Relaxed structures from a DFT study of cleavage through a sheet of S on Ru sites in the (0001) plane of Ru (P63/mmc); 3.95 S per nm² or 1 per 4 primitive cells of the plane, neutral cell, cut between atomic planes 2.13 Å apart

They can include metastable forms, forms that only their symmetry keeps from distorting, and reference structures, such as a clean host or a free molecule. Many lattices were held, and may come from another functional. Learned potentials proposed many of the starting structures, and made any amorphous part.

A slab (31 Ru and 1 S atoms), relaxed in r2SCAN with the first 8 atoms held:
32
Lattice="5.4084 0 0 2.7042 4.6838 0 0 0 27.4" pbc="T T F"
Ru 1.352 0.781 12.641
Ru 4.056 0.781 12.641
Ru 2.704 3.123 12.641
Ru 5.408 3.123 12.641
Ru 2.704 1.561 14.771
Ru 5.408 1.561 14.771
Ru 4.056 3.903 14.771
Ru 6.76 3.903 14.771
Ru 2.703 1.557 6.336
Ru 5.413 1.556 6.336
Ru 4.056 3.893 6.337
Ru 6.757 3.899 6.336
Ru 1.353 0.774 8.375
Ru 4.057 0.778 8.385
Ru 2.705 3.119 8.378
Ru 5.407 3.117 8.375
Ru 2.701 1.559 10.515
Ru 5.413 1.556 10.514
Ru 4.056 3.897 10.516
Ru 6.76 3.896 10.514
Ru 1.344 0.77 16.875
Ru 4.056 0.773 16.89
Ru 2.699 3.12 16.898
Ru 5.422 3.131 16.89
Ru 2.719 1.537 18.983
Ru 5.364 1.617 18.987
Ru 4.066 3.887 18.991
Ru 6.819 3.97 19.086
Ru 1.251 0.785 21.044
Ru 2.907 2.806 21.119
Ru 5.396 3.111 21.092
S 4.4 0.033 21.319

A periodic cell of the crystal with a sheet of the guest (Ru31S), relaxed in r2SCAN:
{"group": "P-6m2", "cell": {"a": 5.408, "c": 16.984}, "sites": [["Ru", "1d", "1/3", "2/3", 0.5], ["Ru", "2g", 0, 0, 0.1257], ["Ru", "2g", 0, 0, 0.3741], ["Ru", "2h", "1/3", "2/3", 0.2497], ["Ru", "3j", 0.3287, 0.1643, 0], ["Ru", "3k", 0.3327, 0.1664, 0.5], ["Ru", "6n", 0.0007, 0.5004, 0.3752], ["Ru", "6n", 0.333, 0.1665, 0.2502], ["Ru", "6n", 0.5, 0.0001, 0.1256], ["S", "1c", "1/3", "2/3", 0]]}

A periodic cell of the crystal with a sheet of the guest (31 Ru and 1 S atoms), relaxed in r2SCAN:
32
Lattice="5.4084 0 0 2.7042 4.6838 0 0 0 17.0391" pbc="T T T"
Ru 2.671 1.526 1.026
Ru 5.374 1.578 1.007
Ru 4.039 3.915 1.024
Ru 6.763 3.908 1.056
Ru 1.339 0.78 3.133
Ru 4.045 0.778 3.125
Ru 2.704 3.115 3.142
Ru 5.402 3.126 3.139
Ru 4.051 3.902 5.248
Ru 2.7 1.553 5.262
Ru 5.398 1.555 5.261
Ru 6.756 3.903 5.265
Ru 1.345 0.776 7.382
Ru 4.048 0.779 7.382
Ru 2.698 3.118 7.382
Ru 5.401 3.123 7.382
Ru 2.7 1.553 9.503
Ru 5.398 1.555 9.504
Ru 4.051 3.902 9.517
Ru 6.756 3.903 9.5
Ru 1.339 0.78 11.632
Ru 4.045 0.778 11.639
Ru 2.704 3.115 11.623
Ru 5.402 3.126 11.626
Ru 2.671 1.526 13.739
Ru 4.039 3.915 13.741
Ru 6.763 3.908 13.709
Ru 5.374 1.578 13.758
Ru 1.289 0.754 15.902
S 4.338 1.393 15.902
Ru 2.708 3.093 15.902
Ru 5.488 3.318 15.902
